Relaxed structures: amorphous Fe46B31Co13Hf10

A learned potential made each cell by melting and quenching, and DFT then relaxed it at 0 K.

A cell of the glass, with its volume free (31 B, 13 Co, 46 Fe and 10 Hf atoms), relaxed in r2SCAN:
100
Lattice="10.1738 0 0 0 10.1738 0 0 0 10.1738" pbc="T T T"
Fe 5.08 2.331 0.015
Fe 3.508 8.064 0.322
Fe 6.479 8.171 0.332
Fe 7.538 2.415 0.463
Fe 4.557 4.73 0.572
Fe 9.999 5.459 0.674
Fe 9.36 8.104 0.89
Fe 1.233 1.502 1.022
Hf 7.335 5.721 1.203
B 4.961 6.754 1.216
Co 7.876 10.042 1.28
B 9.349 1.873 1.511
Fe 2.627 5.891 1.487
Hf 5.254 0.003 1.563
B 9.964 0.108 1.605
B 0.8 7.007 1.691
B 2.839 10.149 1.665
Fe 6.102 3.368 2.148
Co 0.905 3.557 2.053
Hf 3.509 2.585 2.191
B 7.657 8.161 2.215
Co 1.301 8.936 2.156
Co 8.748 3.658 2.555
B 0.78 5.458 2.615
Fe 3.55 8.083 2.687
Fe 4.792 5.325 2.757
B 1.813 0.756 2.905
Fe 7.816 1.393 3.018
Fe 9.258 6.61 2.984
Fe 5.807 7.456 3.165
Fe 9.17 9.402 3.232
B 6.956 9.572 3.239
Co 0.069 1.611 3.345
Co 2.456 4.552 3.647
Fe 3.495 0.15 3.883
Fe 5.574 1.213 3.932
Fe 1.541 6.918 3.851
B 6.782 2.85 3.969
B 3.442 6.262 4.041
B 5.426 9.282 4.115
Co 2.16 2.21 4.408
Hf 7.226 5.12 4.38
B 10.014 7.887 4.414
Fe 7.741 7.97 4.381
Fe 4.622 3.676 4.536
Fe 1.282 9.589 4.601
B 9.118 0.71 4.704
B 4.951 5.922 4.813
Hf 0.217 4.343 4.866
Co 8.458 2.608 5.079
Fe 3.809 8.025 5.117
Fe 7.251 0.008 5.42
B 4.063 1.78 5.452
Co 9.471 9.203 5.741
Fe 9.029 6.631 5.773
Fe 6.195 2.257 5.938
Co 0.332 1.495 5.967
Fe 6.147 7.172 6.044
Fe 4.914 9.935 6.127
Fe 1.053 7.489 6.178
Fe 2.543 0.555 6.265
B 7.864 8.314 6.431
Fe 5.707 4.706 6.505
Fe 2.358 3.039 6.618
B 4.393 3.197 6.607
Hf 3.158 5.73 6.596
B 7.732 3.804 6.653
B 7.455 5.578 6.897
B 9.056 5.048 7.072
B 0.453 5.745 7.186
B 4.636 7.916 7.222
Fe 2.758 8.611 7.316
B 6.479 0.739 7.37
Fe 0.062 3.42 7.43
Fe 8.41 1.929 7.636
Fe 0.666 9.606 7.606
Co 8.489 9.853 7.727
Co 4.302 1.48 7.756
Fe 6.484 8.78 7.864
Fe 6.306 2.839 8.199
B 2.63 0.185 8.313
Fe 1.156 1.618 8.452
Fe 4.246 3.941 8.494
Hf 8.582 7.065 8.467
B 3.633 7.295 8.512
Fe 7.98 4.416 8.785
B 10.036 5.051 8.75
Hf 5.714 6.233 8.768
Fe 4.508 9.439 8.885
Hf 1.304 7.041 9.189
B 9.765 8.931 9.198
Co 6.625 0.57 9.372
B 3.391 5.845 9.36
Hf 1.98 3.89 9.629
B 8.029 9.183 9.589
Fe 9.383 0.748 9.777
Fe 9.698 3.175 9.999
B 6.262 4.028 9.964
Fe 1.427 9.578 10.014
Fe 3.241 0.986 10.057

A cell of the glass, with its volume free (31 B, 13 Co, 46 Fe and 10 Hf atoms), relaxed in r2SCAN:
100
Lattice="10.1824 0 0 0 10.1824 0 0 0 10.1824" pbc="T T T"
B 5.827 10.106 0.014
B 10.098 0.568 0.062
Fe 5.587 2.042 0.217
Fe 1.057 3.601 0.188
B 7.802 2.59 0.301
B 6.175 6.371 0.291
Fe 2.779 7.364 0.466
Fe 9.342 8.684 0.525
Fe 8.321 6.421 0.597
Fe 6.619 4.247 1.131
Fe 1.779 1.29 1.161
B 3.869 1.597 1.326
Fe 4.435 5.802 1.263
B 8.953 0.343 1.419
B 9.868 4.964 1.354
B 1.08 8.013 1.36
Hf 4.849 8.37 1.435
B 2.414 9.222 1.415
Fe 3.635 3.665 1.452
Co 7.171 9.428 1.541
B 5.374 0.546 1.641
Fe 9.677 2.425 1.557
Fe 1.803 5.41 1.736
Co 7.381 1.608 2.082
B 1.69 3.163 2.167
Fe 6.8 6.661 2.248
Fe 9.926 6.848 2.51
Fe 0.576 9.746 2.459
Co 3.413 0.144 2.705
B 2.979 2.086 2.841
Fe 8.304 4.946 2.844
Fe 5.158 2.317 2.87
B 3.406 5.595 2.977
Fe 2.484 7.85 2.994
B 9.205 0.958 3.056
B 7.03 3.322 3.11
Fe 0.312 4.209 3.28
B 6.527 8.379 3.268
Fe 5.374 4.603 3.384
Fe 8.547 8.923 3.374
Co 5.814 0.066 3.579
Fe 1.046 1.71 3.558
Fe 4.887 6.957 3.653
Fe 2.721 3.78 3.966
B 4.052 8.927 3.96
B 7.683 0.857 4.133
Co 8.753 2.662 4.076
Fe 1.656 5.963 4.279
Fe 0.475 8.006 4.528
Fe 7.317 6.991 4.646
B 3.689 5.486 4.671
B 5.59 8.504 4.774
Co 9.61 0.347 4.932
Fe 3.816 1.858 4.996
Fe 7.303 4.269 4.992
Hf 2.005 9.923 5.167
B 5.829 1.144 5.426
B 4.152 4.046 5.538
Fe 3.368 7.499 5.459
Co 5.454 5.731 5.562
Co 7.055 9.679 5.554
Hf 9.638 5.692 5.662
Co 4.516 9.807 5.781
Hf 0.802 2.651 6.005
Fe 8.89 8.363 6.067
Co 5.764 3.042 6.245
Fe 2.399 5.191 6.447
Hf 7.997 1.603 6.583
B 7.237 5.727 6.603
Fe 1.335 7.418 6.966
Fe 3.333 3.034 7.147
Hf 5.984 7.811 7.1
Fe 8.325 4.058 7.242
B 3.614 6.717 7.393
Fe 2.483 0.899 7.649
Fe 5.188 4.93 7.597
B 7.729 9.477 7.676
Hf 0.003 9.984 7.727
Fe 3.419 8.853 7.754
Hf 5.324 0.883 7.916
Co 0.562 4.379 7.955
B 9.116 5.556 8.234
Fe 8.743 7.616 8.274
B 2.558 7.299 8.719
Fe 9.557 2.325 8.794
Fe 6.851 3.179 8.772
B 4.762 3.278 8.825
Fe 7.123 5.773 8.754
Co 4.744 6.931 9.148
Hf 2.979 4.938 9.162
B 4.971 8.945 9.164
B 1.238 1.248 9.343
Fe 3.128 2.232 9.532
Fe 6.932 8.392 9.54
Fe 7.866 0.607 9.552
B 5.355 4.84 9.716
Hf 0.512 6.476 9.719
Fe 1.462 9.211 9.757
Co 8.887 4.263 9.876
Fe 3.653 0.032 10.118

A cell of the glass, with its volume free (31 B, 13 Co, 46 Fe and 10 Hf atoms), relaxed in r2SCAN:
100
Lattice="10.1867 0 0 0 10.1867 0 0 0 10.1867" pbc="T T T"
Fe 1.701 5.663 0.187
Fe 10.023 1.924 0.329
Hf 9.798 7.365 0.449
Fe 8.405 5.274 0.622
Fe 3.942 6.886 0.558
Fe 7.954 2.998 0.694
Fe 3.419 3.919 0.718
B 7.72 9.249 0.738
Co 5.755 3.612 0.912
Hf 2.51 1.001 1.243
Fe 7.133 7.247 1.279
B 2.028 7.382 1.474
Fe 6.84 0.945 1.592
B 4.808 5.311 1.559
B 0.253 0.648 1.792
Hf 0.522 4.039 1.883
B 4.856 0.212 1.958
Fe 3.645 8.66 2.041
Co 0.955 8.93 2.122
Fe 8.776 9.877 2.338
Co 4.618 2.075 2.405
B 8.401 4.103 2.415
Co 6.716 5.161 2.415
Fe 2.85 5.677 2.419
B 0.82 6.56 2.456
Fe 6.136 8.851 2.571
Co 9.186 2.113 2.88
Fe 8.934 6.214 2.874
Fe 4.946 6.767 2.982
Fe 6.813 2.94 3.34
Fe 4.513 4.154 3.392
B 6.946 6.895 3.54
Co 3.778 0.074 3.732
Fe 1.108 0.753 3.688
B 2.983 1.995 3.68
B 1.015 5.464 3.794
Fe 6.222 0.638 3.921
Fe 8.053 8.486 4.008
B 0.061 9.07 3.974
Hf 2.345 7.707 4.121
Fe 1.409 3.26 4.207
B 2.668 4.895 4.238
B 4.623 2.089 4.423
Fe 8.537 0.664 4.672
Hf 9.09 4.248 4.721
Fe 10.085 7.054 4.733
Co 6.417 5.23 4.828
Fe 4.158 5.889 5.185
Hf 5.407 8.237 5.202
B 9.411 8.842 5.55
Fe 0.132 1.795 5.591
Fe 3.481 3.479 5.609
B 3.252 9.442 5.581
Fe 2.562 1.264 5.724
Co 6.18 2.802 5.721
Co 4.882 0.629 5.88
B 6.873 0.931 5.906
Fe 1.487 5.262 5.86
Fe 7.952 6.912 5.859
Co 1.197 9.325 5.895
B 1.486 3.091 6.327
B 0.974 7.253 6.416
B 9.685 0.057 6.644
B 9.781 5.985 6.554
Fe 7.758 9.37 6.564
B 6.181 6.128 6.674
Fe 2.893 7.507 6.849
B 3.207 5.374 6.882
Fe 7.512 4.485 6.996
Co 8.362 1.727 7.069
Fe 9.917 3.857 7.229
Fe 4.999 4.394 7.235
B 4.649 6.514 7.27
Fe 3.769 9.598 7.585
Fe 4.185 1.999 7.687
Fe 6.163 8.026 7.675
Fe 6.199 0.463 7.828
Fe 10.009 8.36 7.776
Fe 2.314 3.848 8.105
Hf 1.111 1.258 8.214
Co 0.936 6.189 8.184
B 8.969 10.142 8.206
Fe 8.641 6.239 8.405
Fe 6.522 2.89 8.589
B 4.292 7.619 8.604
B 8.794 2.658 8.844
Fe 3.41 5.767 8.818
B 8.084 4.276 9.018
Co 7.86 8.547 9.044
B 4.473 3.607 9.114
B 3.344 0.589 9.206
B 3.076 2.334 9.444
Hf 6.03 5.751 9.378
Fe 10.166 4.182 9.478
Hf 2.181 8.525 9.464
Fe 7.803 0.857 9.609
B 1.622 3.016 10.075
Hf 5.307 9.188 10.065
Fe 9.898 9.862 10.126
Fe 5.016 1.681 10.153

A cell of the glass, with its volume free (31 B, 13 Co, 46 Fe and 10 Hf atoms), relaxed in r2SCAN:
100
Lattice="10.1772 0 0 0 10.1772 0 0 0 10.1772" pbc="T T T"
Hf 1.561 3.015 0.047
Co 9.544 8.971 0.024
Fe 9.338 1.287 0.273
B 4.767 5.208 0.423
Fe 1.359 10.162 0.356
Fe 9.376 6.593 0.574
Fe 7.226 9.043 0.569
B 5.243 1.908 0.724
Hf 8.705 3.884 0.793
Co 1.044 5.426 1.013
Fe 3.334 1.162 1.109
Fe 7.108 1.292 1.118
Co 7.216 6.269 1.236
B 3.153 4.656 1.254
Fe 6.175 3.694 1.724
Fe 5.233 9.753 1.75
B 8.668 7.996 1.85
Fe 3.065 8.896 1.873
Co 0.506 1.719 2.133
Fe 2.647 6.608 2.198
Fe 0.689 8.294 2.18
Fe 8.972 10.027 2.19
Fe 3.921 3.121 2.285
B 5.5 1.67 2.417
B 8.576 1.933 2.354
Fe 4.967 5.766 2.393
B 1.872 0.31 2.475
B 4.636 7.749 2.601
Fe 6.752 7.9 2.928
B 9.542 3.178 3.004
Hf 1.551 4.017 3.115
B 6.963 5.496 3.137
Hf 9.334 6.004 3.259
Fe 6.914 0.464 3.443
Fe 3.892 0.849 3.498
B 0.44 10.096 3.509
Fe 7.699 3.546 3.797
Co 9.003 8.606 3.975
B 5.931 4.538 4.123
Fe 2.304 9.283 4.085
Fe 5.369 2.598 4.221
Fe 9.263 1.386 4.335
Co 1.629 1.53 4.299
B 3.314 2.726 4.297
Fe 4.825 9.07 4.34
Fe 3.922 4.707 4.372
Fe 3.427 7.119 4.363
B 9.739 3.687 4.595
Fe 1.112 7.356 4.646
Fe 5.654 6.53 4.7
B 2.142 5.612 4.848
B 5.59 0.621 5.157
Co 7.724 5.87 5.325
Fe 7.173 1.849 5.488
B 9.368 7.352 5.616
Fe 0.269 5.296 5.701
Fe 2.343 3.702 5.83
Hf 7.135 8.862 5.83
B 4.693 7.753 5.914
B 3.149 8.706 5.917
Hf 0.614 9.527 6.026
Fe 0.441 2.327 6.178
Hf 3.401 1.119 6.27
Fe 8.599 3.724 6.28
Co 8.815 0.935 6.789
Hf 5.723 3.928 6.779
B 8.534 6.758 7.018
Hf 3.053 6.35 7.07
Co 6.048 0.917 7.318
Co 0.547 7.117 7.274
Fe 4.765 9.073 7.329
Fe 5.909 6.81 7.384
B 7.525 5.427 7.45
B 7.58 2.314 7.565
Fe 8.859 8.767 7.75
B 1.652 2.416 7.795
Fe 1.029 4.45 7.814
Fe 3.31 3.616 7.957
Fe 2.574 9.119 8.095
Fe 0.548 0.724 8.342
B 4.748 2.146 8.291
B 7.776 3.905 8.271
Co 9.514 2.76 8.503
B 0.628 8.846 8.538
B 6.539 8.961 8.453
Fe 9.239 5.371 8.622
B 4.634 5.373 8.708
Fe 7.864 0.442 8.867
Fe 3.048 1.17 8.911
Fe 7.632 7.193 8.99
B 9.921 7.39 9.016
B 0.942 6.065 9.131
Fe 6.597 2.521 9.357
Fe 6.535 5.076 9.448
Fe 5.256 0.26 9.502
Fe 2.83 5.51 9.655
Co 4.353 3.392 9.984
Hf 4.837 7.58 10.012
Co 1.833 7.743 9.971
B 3.349 9.547 10.059
